Relaxed structures: Fm-3m Co2FeAl(111) on P63mc CdS(10-10)

2 cells of Co2FeAl(111) on 1 of CdS(10-10), with [10-1] along [1-210]; the film is strained by +4.0% and −2.2% in the plane and −1.0% along its normal. The learned potential PET-MAD placed the film on the substrate, for up to three pairs of terminations. DFT then relaxed up to 6 Å on each side of the interface, with the rest of the substrate held and the rest of the film rigid, and the same atoms of each slab alone.

The interface (8 Al, 12 Cd, 16 Co, 8 Fe and 12 S atoms), relaxed in r2SCAN+rVV10:
56
Lattice="4.1492 0 0 0 6.7608 0 0 0 46.08" pbc="T T F"
S 2.075 4.019 6.698
Cd 2.078 6.305 7.45
Cd 0 3.365 7.938
S 0.002 0.775 8.087
S 0 4.176 10.403
Cd 0 6.713 10.506
S 2.075 0.842 11.63
Cd 2.075 3.383 11.63
Cd 2.075 0.003 14.026
S 2.075 4.223 14.026
S 0 0.842 15.223
Cd 0 3.383 15.223
Cd 0 0.003 17.619
S 0 4.223 17.619
S 2.075 0.842 18.817
Cd 2.075 3.383 18.817
Cd 2.075 0.003 21.212
S 2.075 4.223 21.212
Cd 0.002 3.263 22.27
S 0.004 0.782 22.481
S 4.087 4.432 24.508
Cd 0.008 0.324 25.038
S 2.128 1.972 25.662
Cd 2.007 4.83 25.864
Co 4.072 3.363 26.819
Co 2.014 0.31 27.061
Fe 4.097 5.882 27.77
Fe 2.017 2.532 27.873
Co 2.022 4.806 28.52
Co 4.098 1.362 28.554
Al 4.096 3.662 29.319
Al 2.023 0.3 29.431
Co 2.02 2.587 30.212
Co 4.096 5.933 30.189
Fe 4.095 1.457 31.004
Fe 2.022 4.839 31.008
Co 2.022 0.352 31.828
Co 4.097 3.73 31.795
Al 2.023 2.634 32.641
Al 4.097 6.014 32.641
Co 4.097 1.507 33.448
Co 2.023 4.888 33.448
Fe 2.023 0.38 34.254
Fe 4.097 3.761 34.254
Co 2.023 2.634 35.061
Co 4.097 6.014 35.061
Al 4.097 1.507 35.868
Al 2.023 4.888 35.868
Co 2.023 0.38 36.674
Co 4.097 3.761 36.674
Fe 2.023 2.634 37.481
Fe 4.097 6.014 37.481
Co 4.097 1.507 38.287
Co 2.023 4.888 38.287
Al 2.023 0.38 39.094
Al 4.097 3.761 39.094

The slab of P63mc CdS(10-10) alone (12 Cd and 12 S atoms), relaxed in r2SCAN+rVV10:
24
Lattice="4.1492 0 0 0 6.7608 0 0 0 33.6" pbc="T T F"
S 2.075 4.019 7.076
Cd 2.078 6.305 7.828
Cd 0 3.365 8.316
S 0.002 0.775 8.465
S 0 4.176 10.782
Cd 0 6.713 10.884
S 2.075 0.842 12.008
Cd 2.075 3.383 12.008
Cd 2.075 0.003 14.404
S 2.075 4.223 14.404
S 0 0.842 15.601
Cd 0 3.383 15.601
Cd 0 0.003 17.997
S 0 4.223 17.997
S 2.075 0.842 19.195
Cd 2.075 3.383 19.195
Cd 2.075 0.003 21.59
S 2.075 4.223 21.59
Cd 0 3.332 22.714
S 0 0.795 22.815
S 0 4.154 25.135
Cd 0 6.744 25.285
Cd 2.075 2.929 25.772
S 2.074 0.643 26.524

The strained slab of Fm-3m Co2FeAl(111) alone (8 Al, 16 Co and 8 Fe atoms), relaxed in r2SCAN+rVV10:
32
Lattice="4.1492 0 0 0 6.7608 0 0 0 25.6" pbc="T T F"
Co 4.055 3.045 6.768
Co 1.98 6.425 6.768
Fe 1.98 1.941 7.59
Fe 4.055 5.321 7.59
Co 4.055 0.834 8.214
Co 1.98 4.215 8.214
Al 4.055 3.103 9.143
Al 1.98 6.484 9.143
Co 1.98 2.002 9.945
Co 4.055 5.383 9.945
Fe 4.055 0.889 10.756
Fe 1.98 4.27 10.756
Co 4.055 3.157 11.563
Co 1.98 6.538 11.563
Al 1.98 2.059 12.397
Al 4.055 5.439 12.397
Co 4.055 0.932 13.203
Co 1.98 4.313 13.203
Fe 4.055 3.186 14.01
Fe 1.98 6.566 14.01
Co 1.98 2.059 14.816
Co 4.055 5.439 14.816
Al 4.055 0.932 15.623
Al 1.98 4.313 15.623
Co 4.055 3.186 16.43
Co 1.98 6.566 16.43
Fe 1.98 2.059 17.236
Fe 4.055 5.439 17.236
Co 4.055 0.932 18.043
Co 1.98 4.313 18.043
Al 4.055 3.186 18.85
Al 1.98 6.566 18.85

The interface (8 Al, 12 Cd, 16 Co, 8 Fe and 12 S atoms), relaxed in r2SCAN+rVV10:
56
Lattice="4.1492 0 0 0 6.7608 0 0 0 46.08" pbc="T T F"
S 2.075 4.019 6.823
Cd 2.078 6.305 7.575
Cd 0 3.365 8.063
S 0.002 0.775 8.212
S 0 4.176 10.529
Cd 0 6.713 10.631
S 2.075 0.842 11.755
Cd 2.075 3.383 11.755
Cd 2.075 0.003 14.151
S 2.075 4.223 14.151
S 0 0.842 15.349
Cd 0 3.383 15.349
Cd 0 0.003 17.744
S 0 4.223 17.744
S 2.075 0.842 18.942
Cd 2.075 3.383 18.942
Cd 2.075 0.003 21.338
S 2.075 4.223 21.338
Cd 4.144 3.226 22.344
S 0.002 0.739 22.634
S 0.122 4.099 24.716
Cd 0.11 0.73 25.3
Cd 2.193 5.442 25.264
S 2.231 2.651 26.748
Fe 0.096 3.872 27.171
Fe 2.097 0.32 27.345
Co 0.012 1.542 27.972
Co 2.139 4.814 28.068
Al 0.049 5.993 28.801
Al 2.099 2.572 29.082
Co 2.118 0.29 29.699
Co 0.037 3.716 29.655
Fe 0.039 1.431 30.532
Fe 2.115 4.81 30.554
Co 0.041 5.928 31.307
Co 2.116 2.539 31.395
Al 2.115 0.259 32.169
Al 0.04 3.657 32.152
Co 0.04 1.371 32.981
Co 2.115 4.751 32.981
Fe 2.115 2.498 33.788
Fe 0.04 5.878 33.788
Co 2.115 0.244 34.594
Co 0.04 3.625 34.594
Al 0.04 1.371 35.401
Al 2.115 4.751 35.401
Co 2.115 2.498 36.207
Co 0.04 5.878 36.207
Fe 2.115 0.244 37.014
Fe 0.04 3.625 37.014
Co 0.04 1.371 37.821
Co 2.115 4.751 37.821
Al 2.115 2.498 38.627
Al 0.04 5.878 38.627
Co 2.115 0.244 39.434
Co 0.04 3.625 39.434

The strained slab of Fm-3m Co2FeAl(111) alone (8 Al, 16 Co and 8 Fe atoms), relaxed in r2SCAN+rVV10:
32
Lattice="4.1492 0 0 0 6.7608 0 0 0 25.6" pbc="T T F"
Fe 2.191 0.702 6.809
Fe 0.116 4.082 6.809
Co 0.117 1.799 7.504
Co 2.191 5.179 7.504
Al 2.191 2.908 8.283
Al 0.117 6.289 8.283
Co 2.191 0.635 9.11
Co 0.117 4.016 9.11
Fe 0.117 1.746 9.971
Fe 2.191 5.126 9.971
Co 2.191 2.857 10.746
Co 0.116 6.238 10.746
Al 2.191 0.587 11.577
Al 0.117 3.967 11.577
Co 0.117 1.694 12.397
Co 2.191 5.074 12.397
Fe 2.191 2.821 13.203
Fe 0.117 6.201 13.203
Co 2.191 0.567 14.01
Co 0.117 3.948 14.01
Al 0.117 1.694 14.816
Al 2.191 5.074 14.816
Co 2.191 2.821 15.623
Co 0.117 6.201 15.623
Fe 2.191 0.567 16.43
Fe 0.117 3.948 16.43
Co 0.117 1.694 17.236
Co 2.191 5.074 17.236
Al 2.191 2.821 18.043
Al 0.117 6.201 18.043
Co 2.191 0.567 18.85
Co 0.117 3.948 18.85

The interface (8 Al, 12 Cd, 16 Co, 8 Fe and 12 S atoms), relaxed in r2SCAN+rVV10:
56
Lattice="4.1492 0 0 0 6.7608 0 0 0 48" pbc="T T F"
S 2.075 4.019 7.295
Cd 2.078 6.305 8.047
Cd 0 3.365 8.536
S 0.002 0.775 8.684
S 0 4.176 11.001
Cd 0 6.713 11.104
S 2.075 0.842 12.228
Cd 2.075 3.383 12.228
Cd 2.075 0.003 14.623
S 2.075 4.223 14.623
S 0 0.842 15.821
Cd 0 3.383 15.821
Cd 0 0.003 18.216
S 0 4.223 18.216
S 2.075 0.842 19.414
Cd 2.075 3.383 19.414
Cd 2.075 0.003 21.81
S 2.075 4.223 21.81
S 0 0.834 22.971
Cd 0 3.371 23.006
Cd 4.147 6.661 25.324
S 4.144 4.16 25.432
S 2.072 0.883 26.35
Cd 2.069 3.511 26.838
Al 2.068 0.861 28.626
Al 4.143 4.272 28.713
Co 2.068 3.163 29.467
Co 4.143 6.555 29.518
Fe 2.068 5.456 30.136
Fe 4.143 2.08 30.212
Co 2.068 0.961 31.044
Co 4.143 4.346 31.084
Al 2.069 3.239 31.87
Al 4.142 6.614 31.895
Co 4.143 2.127 32.666
Co 2.068 5.503 32.662
Fe 2.068 1.013 33.471
Fe 4.142 4.394 33.491
Co 2.068 3.292 34.307
Co 4.142 6.672 34.307
Al 4.142 2.165 35.113
Al 2.068 5.546 35.113
Co 2.068 1.038 35.92
Co 4.142 4.419 35.92
Fe 2.068 3.292 36.726
Fe 4.142 6.672 36.726
Co 4.142 2.165 37.533
Co 2.068 5.546 37.533
Al 2.068 1.038 38.34
Al 4.142 4.419 38.34
Co 2.068 3.292 39.146
Co 4.142 6.672 39.146
Fe 4.142 2.165 39.953
Fe 2.068 5.546 39.953
Co 2.068 1.038 40.759
Co 4.142 4.419 40.759

The strained slab of Fm-3m Co2FeAl(111) alone (8 Al, 16 Co and 8 Fe atoms), relaxed in r2SCAN+rVV10:
32
Lattice="4.1492 0 0 0 6.7608 0 0 0 25.6" pbc="T T F"
Al 2.066 0.746 6.789
Al 4.141 4.127 6.789
Co 2.066 3.034 7.583
Co 4.141 6.415 7.583
Fe 4.141 1.928 8.235
Fe 2.067 5.309 8.235
Co 2.067 0.818 9.169
Co 4.141 4.199 9.169
Al 2.067 3.098 9.967
Al 4.141 6.478 9.967
Co 4.141 1.989 10.756
Co 2.067 5.369 10.756
Fe 2.067 0.874 11.57
Fe 4.141 4.255 11.57
Co 2.067 3.148 12.397
Co 4.141 6.529 12.397
Al 4.141 2.021 13.203
Al 2.067 5.402 13.203
Co 2.067 0.895 14.01
Co 4.141 4.275 14.01
Fe 2.067 3.148 14.816
Fe 4.141 6.529 14.816
Co 4.141 2.021 15.623
Co 2.067 5.402 15.623
Al 2.067 0.895 16.43
Al 4.141 4.275 16.43
Co 2.067 3.148 17.236
Co 4.141 6.529 17.236
Fe 4.141 2.021 18.043
Fe 2.067 5.402 18.043
Co 2.067 0.895 18.85
Co 4.141 4.275 18.85
